Relaxed crystal structures

La2Zn2I (R-3m), relaxed in r2SCAN:
{"group": "R-3m", "cell": {"a": 4.423, "c": 25.622}, "sites": [["La", "6c", 0, 0, 0.426], ["Zn", "6c", 0, 0, 0.171], ["I", "3a", 0, 0, 0]]}

La3Zn4I (R-3m), relaxed in r2SCAN:
{"group": "R-3m", "cell": {"a": 4.478, "c": 36.758}, "sites": [["La", "3a", 0, 0, 0], ["La", "6c", 0, 0, 0.1052], ["Zn", "6c", 0, 0, 0.2774], ["Zn", "6c", 0, 0, 0.3874], ["I", "3b", 0, 0, 0.5]]}

NaLa3Zn4I2 (R-3m), relaxed in r2SCAN:
{"group": "R-3m", "cell": {"a": 4.448, "c": 49.699}, "sites": [["La", "3a", 0, 0, 0], ["La", "6c", 0, 0, 0.0788], ["Zn", "6c", 0, 0, 0.2917], ["Zn", "6c", 0, 0, 0.3757], ["I", "6c", 0, 0, 0.2051], ["Na", "3b", 0, 0, 0.5]]}

NaLa2Zn5Br2 (R-3m), relaxed in r2SCAN:
{"group": "R-3m", "cell": {"a": 4.252, "c": 43.733}, "sites": [["Zn", "3a", 0, 0, 0], ["La", "6c", 0, 0, 0.0772], ["Zn", "6c", 0, 0, 0.3055], ["Zn", "6c", 0, 0, 0.3677], ["Br", "6c", 0, 0, 0.2053], ["Na", "3b", 0, 0, 0.5]]}

CaLa3Zn4Te2 (R-3m), relaxed in r2SCAN:
{"group": "R-3m", "cell": {"a": 4.521, "c": 46.605}, "sites": [["La", "3a", 0, 0, 0], ["La", "6c", 0, 0, 0.0828], ["Zn", "6c", 0, 0, 0.2929], ["Zn", "6c", 0, 0, 0.3753], ["Te", "6c", 0, 0, 0.2058], ["Ca", "3b", 0, 0, 0.5]]}

Ca3La2Zn4Te3 (P-3m1), relaxed in r2SCAN:
{"group": "P-3m1", "cell": {"a": 4.473, "c": 19.276}, "sites": [["Ca", "1a", 0, 0, 0], ["La", "2c", 0, 0, 0.1995], ["Zn", "2d", "1/3", "2/3", 0.0952], ["Zn", "2d", "1/3", "2/3", 0.9012], ["Te", "2d", "1/3", "2/3", 0.3083], ["Ca", "2d", "1/3", "2/3", 0.5958], ["Te", "1b", 0, 0, 0.5]]}

NaLa2Zn5I2 (R-3m), relaxed in r2SCAN:
{"group": "R-3m", "cell": {"a": 4.311, "c": 46.305}, "sites": [["Zn", "3a", 0, 0, 0], ["La", "6c", 0, 0, 0.0723], ["Zn", "6c", 0, 0, 0.3064], ["Zn", "6c", 0, 0, 0.3653], ["I", "6c", 0, 0, 0.209], ["Na", "3b", 0, 0, 0.5]]}

Ca3La2Zn5Se4 (R-3m), relaxed in r2SCAN:
{"group": "R-3m", "cell": {"a": 4.233, "c": 63.279}, "sites": [["Zn", "3a", 0, 0, 0], ["La", "6c", 0, 0, 0.0556], ["Zn", "6c", 0, 0, 0.3095], ["Zn", "6c", 0, 0, 0.3526], ["Se", "6c", 0, 0, 0.4195], ["Ca", "6c", 0, 0, 0.2203], ["Se", "6c", 0, 0, 0.1398], ["Ca", "3b", 0, 0, 0.5]]}
